Relaxed structures: P-3m1 ZrS2(0001) on P-3m1 CaMg2Bi2(0001)

12 cells of ZrS2(0001) on 7 of CaMg2Bi2(0001), with [1-100] along [5-4-10]; the film is strained by −1.7% and −1.7% in the plane and +1.9% along its normal. The learned potential PET-MAD placed the film on the substrate, for up to three pairs of terminations. DFT then relaxed up to 6 Å on each side of the interface, with the rest of the substrate held and the rest of the film rigid, and the same atoms of each slab alone.

The interface (42 Bi, 21 Ca, 42 Mg, 96 S and 48 Zr atoms), relaxed in r2SCAN+rVV10:
249
Lattice="-2.367 12.2996 0 -9.4682 -8.1997 0 0 0 57.6" pbc="T T F"
Mg -9.469 -2.73 6.968
Mg -4.735 -2.73 6.968
Mg -7.102 1.37 6.968
Mg -2.368 1.37 6.968
Mg -9.469 5.47 6.968
Mg -4.735 5.47 6.968
Mg -2.368 9.57 6.968
Bi -9.467 -5.464 7.587
Bi -7.1 -1.364 7.587
Bi -2.366 -1.364 7.587
Bi -9.467 2.736 7.587
Bi -4.733 2.736 7.587
Bi -7.1 6.836 7.587
Bi -2.366 6.836 7.587
Ca -7.096 -4.098 9.555
Ca -9.463 0.002 9.555
Ca -4.729 0.002 9.555
Ca -11.83 4.101 9.555
Ca -7.096 4.101 9.555
Ca -2.362 4.101 9.555
Ca -4.729 8.201 9.555
Bi -9.468 -2.733 11.415
Bi -4.734 -2.733 11.415
Bi -7.101 1.367 11.415
Bi -2.367 1.367 11.415
Bi -9.468 5.467 11.415
Bi -4.734 5.466 11.415
Bi -2.367 9.566 11.415
Mg -9.468 -5.466 12.408
Mg -7.101 -1.367 12.408
Mg -2.367 -1.367 12.408
Mg -9.468 2.733 12.408
Mg -4.734 2.733 12.408
Mg -7.101 6.833 12.408
Mg -2.367 6.833 12.408
Mg -9.468 -2.733 14.377
Mg -4.734 -2.733 14.377
Mg -7.101 1.367 14.377
Mg -2.367 1.367 14.377
Mg -9.468 5.467 14.377
Mg -4.734 5.466 14.377
Mg -2.367 9.566 14.377
Bi -9.468 -5.466 15.37
Bi -7.101 -1.367 15.37
Bi -2.367 -1.367 15.37
Bi -9.468 2.733 15.37
Bi -4.734 2.733 15.37
Bi -7.101 6.833 15.37
Bi -2.367 6.833 15.37
Ca -7.101 -4.1 17.218
Ca -9.468 0 17.218
Ca -4.734 0 17.218
Ca 0 0 17.218
Ca -7.101 4.1 17.218
Ca -2.367 4.1 17.218
Ca -4.734 8.2 17.218
Bi -9.468 -2.733 19.066
Bi -4.734 -2.733 19.066
Bi -7.101 1.367 19.066
Bi -2.367 1.367 19.066
Bi -9.468 5.467 19.066
Bi -4.734 5.466 19.066
Bi -2.367 9.566 19.066
Mg -9.468 -5.466 20.059
Mg -7.101 -1.367 20.059
Mg -2.367 -1.367 20.059
Mg -9.468 2.733 20.059
Mg -4.734 2.733 20.059
Mg -7.101 6.833 20.059
Mg -2.367 6.833 20.059
Mg -9.468 -2.733 22.028
Mg -4.734 -2.733 22.028
Mg -7.101 1.367 22.028
Mg -2.367 1.367 22.028
Mg -9.468 5.467 22.028
Mg -4.734 5.466 22.028
Mg -2.367 9.566 22.028
Bi -9.474 -5.462 23.006
Bi -7.1 -1.359 22.99
Bi -2.378 -1.367 22.998
Bi -9.463 2.734 23.003
Bi -4.738 2.73 22.989
Bi -7.106 6.842 23.003
Bi -2.37 6.838 22.991
Ca -7.118 -4.039 24.88
Ca -9.448 -0.016 24.882
Ca -4.751 0 24.886
Ca -7.05 4.103 24.882
Ca -2.41 4.117 24.878
Ca -4.735 8.195 24.9
Ca -2.391 12.265 24.855
Bi -9.47 5.488 26.48
Bi -9.544 -2.701 26.64
Bi -2.401 1.372 26.604
Bi -2.352 9.497 26.611
Bi -4.751 -2.696 26.706
Bi -7.067 1.37 26.688
Bi -4.707 5.493 26.679
Mg -9.475 -5.48 27.529
Mg -9.492 2.788 27.537
Mg -7.149 6.836 27.624
Mg -2.276 -1.354 27.665
Mg -7.204 -1.381 27.822
Mg -4.734 2.797 27.864
Mg -2.397 6.831 27.995
S -9.354 -6.105 29.98
S -8.109 -2.668 30.023
S -10.533 -0.016 30.011
S -3.484 1.406 30.032
S -9.334 3.407 29.99
S -5.784 4.078 30.004
S -2.257 4.839 30
S -8.128 6.881 29.995
S -4.585 7.544 30.013
S -3.478 10.963 29.993
S -4.61 -2.006 30.091
S -6.969 0.664 30.078
Zr -9.733 -4.034 31.513
Zr -1.501 0.724 31.523
Zr -10.947 2.048 31.511
Zr -9.727 5.492 31.497
Zr -6.155 6.159 31.525
Zr -6.156 -3.363 31.587
Zr -8.548 -0.654 31.596
Zr -5.015 0.016 31.617
Zr -7.353 2.711 31.559
Zr -3.818 3.444 31.572
Zr -2.644 6.859 31.589
Zr -5.03 9.582 31.571
S -11.319 4.137 32.923
S -7.769 -4.786 32.958
S -10.13 -2.047 33.026
S -2.995 -0.643 33.029
S -8.993 1.411 33.005
S -5.406 2.096 33.047
S -1.816 2.777 32.98
S -7.781 4.806 32.953
S -4.227 5.49 33.027
S -6.566 8.183 33.021
S -3.023 8.929 33.014
S -6.591 -1.36 33.074
S -9.344 -6.125 35.952
S -8.16 -2.708 35.952
S -4.61 -2.025 35.952
S -10.527 0.025 35.952
S -6.977 0.708 35.952
S -3.426 1.392 35.952
S -9.344 3.442 35.952
S -5.793 4.125 35.952
S -2.243 4.808 35.952
S -8.16 6.858 35.952
S -4.61 7.542 35.952
S -3.426 10.958 35.952
Zr -9.738 -4.075 37.424
Zr -6.188 -3.392 37.424
Zr -8.555 -0.659 37.424
Zr -5.004 0.024 37.424
Zr -1.454 0.708 37.424
Zr -10.922 2.074 37.424
Zr -7.371 2.758 37.424
Zr -3.821 3.441 37.424
Zr -9.738 5.491 37.424
Zr -6.188 6.174 37.424
Zr -2.637 6.858 37.424
Zr -5.004 9.591 37.424
S -7.767 -4.758 38.895
S -10.134 -2.025 38.895
S -6.583 -1.341 38.895
S -3.032 -0.658 38.895
S -8.95 1.392 38.895
S -5.399 2.075 38.895
S -1.849 2.758 38.895
S -11.317 4.125 38.895
S -7.767 4.808 38.895
S -4.216 5.492 38.895
S -6.583 8.225 38.895
S -3.032 8.908 38.895
S -9.344 -6.125 41.919
S -8.16 -2.708 41.919
S -4.61 -2.025 41.919
S -10.527 0.025 41.919
S -6.977 0.708 41.919
S -3.426 1.392 41.919
S -9.344 3.442 41.919
S -5.793 4.125 41.919
S -2.243 4.808 41.919
S -8.16 6.858 41.919
S -4.61 7.542 41.919
S -3.426 10.958 41.919
Zr -9.738 -4.075 43.39
Zr -6.188 -3.392 43.39
Zr -8.555 -0.659 43.39
Zr -5.004 0.024 43.39
Zr -1.454 0.708 43.39
Zr -10.922 2.074 43.39
Zr -7.371 2.758 43.39
Zr -3.821 3.441 43.39
Zr -9.738 5.491 43.39
Zr -6.188 6.174 43.39
Zr -2.637 6.858 43.39
Zr -5.004 9.591 43.39
S -7.767 -4.758 44.861
S -10.134 -2.025 44.861
S -6.583 -1.341 44.861
S -3.032 -0.658 44.861
S -8.95 1.392 44.861
S -5.399 2.075 44.861
S -1.849 2.758 44.861
S -11.317 4.125 44.861
S -7.767 4.808 44.861
S -4.216 5.492 44.861
S -6.583 8.225 44.861
S -3.032 8.908 44.861
S -9.341 -6.126 47.767
S -8.157 -2.71 47.767
S -4.607 -2.027 47.767
S -10.524 0.023 47.767
S -6.974 0.707 47.767
S -3.423 1.39 47.767
S -9.341 3.44 47.767
S -5.79 4.123 47.767
S -2.24 4.806 47.767
S -8.157 6.856 47.767
S -4.607 7.54 47.767
S -3.423 10.956 47.767
Zr -9.727 -4.076 49.234
Zr -6.177 -3.393 49.234
Zr -8.544 -0.659 49.234
Zr -4.993 0.024 49.234
Zr -1.442 0.707 49.234
Zr -10.911 2.074 49.234
Zr -7.36 2.757 49.234
Zr -3.809 3.44 49.234
Zr -9.727 5.49 49.234
Zr -6.177 6.174 49.234
Zr -2.626 6.857 49.234
Zr -4.993 9.59 49.234
S -7.763 -4.763 50.704
S -10.13 -2.029 50.704
S -6.58 -1.346 50.704
S -3.029 -0.663 50.704
S -8.947 1.387 50.704
S -5.396 2.071 50.704
S -1.845 2.754 50.704
S -11.314 4.121 50.704
S -7.763 4.804 50.704
S -4.212 5.487 50.704
S -6.58 8.22 50.704
S -3.029 8.904 50.704

The strained slab of P-3m1 ZrS2(0001) alone (96 S and 48 Zr atoms), relaxed in r2SCAN+rVV10:
144
Lattice="-2.367 12.2996 0 -9.4682 -8.1997 0 0 0 34.56" pbc="T T F"
S -9.343 -6.132 6.957
S -8.16 -2.715 6.956
S -4.609 -2.032 6.956
S -10.527 0.018 6.957
S -6.976 0.701 6.957
S -3.426 1.385 6.957
S -9.343 3.435 6.957
S -5.793 4.118 6.958
S -2.243 4.801 6.957
S -8.159 6.85 6.958
S -4.609 7.534 6.957
S -3.425 10.951 6.957
Zr -9.738 -4.083 8.423
Zr -6.187 -3.4 8.425
Zr -8.554 -0.667 8.427
Zr -5.003 0.017 8.425
Zr -1.453 0.7 8.426
Zr -10.921 2.067 8.425
Zr -7.37 2.75 8.425
Zr -3.82 3.433 8.427
Zr -9.738 5.484 8.427
Zr -6.187 6.167 8.428
Zr -2.636 6.85 8.426
Zr -5.003 9.583 8.424
S -7.766 -4.764 9.895
S -10.132 -2.032 9.895
S -6.581 -1.349 9.895
S -3.031 -0.666 9.894
S -8.949 1.385 9.895
S -5.398 2.067 9.895
S -1.847 2.752 9.895
S -11.316 4.118 9.895
S -7.765 4.801 9.896
S -4.214 5.485 9.896
S -6.582 8.219 9.895
S -3.031 8.902 9.895
S -9.344 -6.126 12.835
S -8.16 -2.71 12.835
S -4.61 -2.027 12.835
S -10.527 0.023 12.835
S -6.977 0.707 12.835
S -3.426 1.39 12.835
S -9.344 3.44 12.835
S -5.793 4.123 12.835
S -2.243 4.807 12.835
S -8.16 6.856 12.835
S -4.61 7.54 12.835
S -3.426 10.956 12.835
Zr -9.738 -4.077 14.306
Zr -6.188 -3.394 14.306
Zr -8.555 -0.661 14.306
Zr -5.004 0.023 14.306
Zr -1.454 0.706 14.306
Zr -10.922 2.073 14.306
Zr -7.371 2.756 14.306
Zr -3.821 3.439 14.306
Zr -9.738 5.489 14.306
Zr -6.188 6.172 14.306
Zr -2.637 6.856 14.306
Zr -5.004 9.589 14.306
S -7.766 -4.76 15.777
S -10.133 -2.027 15.777
S -6.583 -1.343 15.777
S -3.032 -0.66 15.777
S -8.95 1.39 15.777
S -5.399 2.073 15.777
S -1.849 2.757 15.777
S -11.317 4.123 15.777
S -7.766 4.807 15.777
S -4.216 5.49 15.777
S -6.583 8.223 15.777
S -3.032 8.906 15.777
S -9.344 -6.126 18.801
S -8.16 -2.71 18.801
S -4.61 -2.027 18.801
S -10.527 0.023 18.801
S -6.977 0.707 18.801
S -3.426 1.39 18.801
S -9.344 3.44 18.801
S -5.793 4.123 18.801
S -2.243 4.807 18.801
S -8.16 6.856 18.801
S -4.61 7.54 18.801
S -3.426 10.956 18.801
Zr -9.738 -4.077 20.273
Zr -6.188 -3.394 20.273
Zr -8.555 -0.661 20.273
Zr -5.004 0.023 20.273
Zr -1.454 0.706 20.273
Zr -10.922 2.073 20.273
Zr -7.371 2.756 20.273
Zr -3.821 3.439 20.273
Zr -9.738 5.489 20.273
Zr -6.188 6.172 20.273
Zr -2.637 6.856 20.273
Zr -5.004 9.589 20.273
S -7.766 -4.76 21.744
S -10.133 -2.027 21.744
S -6.583 -1.343 21.744
S -3.032 -0.66 21.744
S -8.95 1.39 21.744
S -5.399 2.073 21.744
S -1.849 2.757 21.744
S -11.317 4.123 21.744
S -7.766 4.807 21.744
S -4.216 5.49 21.744
S -6.583 8.223 21.744
S -3.032 8.906 21.744
S -9.341 -6.128 24.65
S -8.157 -2.712 24.65
S -4.607 -2.028 24.65
S -10.524 0.022 24.65
S -6.974 0.705 24.65
S -3.423 1.388 24.65
S -9.341 3.438 24.65
S -5.79 4.121 24.65
S -2.24 4.805 24.65
S -8.157 6.855 24.65
S -4.607 7.538 24.65
S -3.423 10.954 24.65
Zr -9.727 -4.078 26.116
Zr -6.176 -3.394 26.116
Zr -8.543 -0.661 26.116
Zr -4.993 0.022 26.116
Zr -1.442 0.705 26.116
Zr -10.911 2.072 26.116
Zr -7.36 2.755 26.116
Zr -3.809 3.439 26.116
Zr -9.727 5.489 26.116
Zr -6.176 6.172 26.116
Zr -2.626 6.855 26.116
Zr -4.993 9.588 26.116
S -7.763 -4.764 27.587
S -10.13 -2.031 27.587
S -6.579 -1.348 27.587
S -3.029 -0.664 27.587
S -8.947 1.385 27.587
S -5.396 2.069 27.587
S -1.845 2.752 27.587
S -11.314 4.119 27.587
S -7.763 4.802 27.587
S -4.212 5.485 27.587
S -6.58 8.219 27.587
S -3.029 8.902 27.587
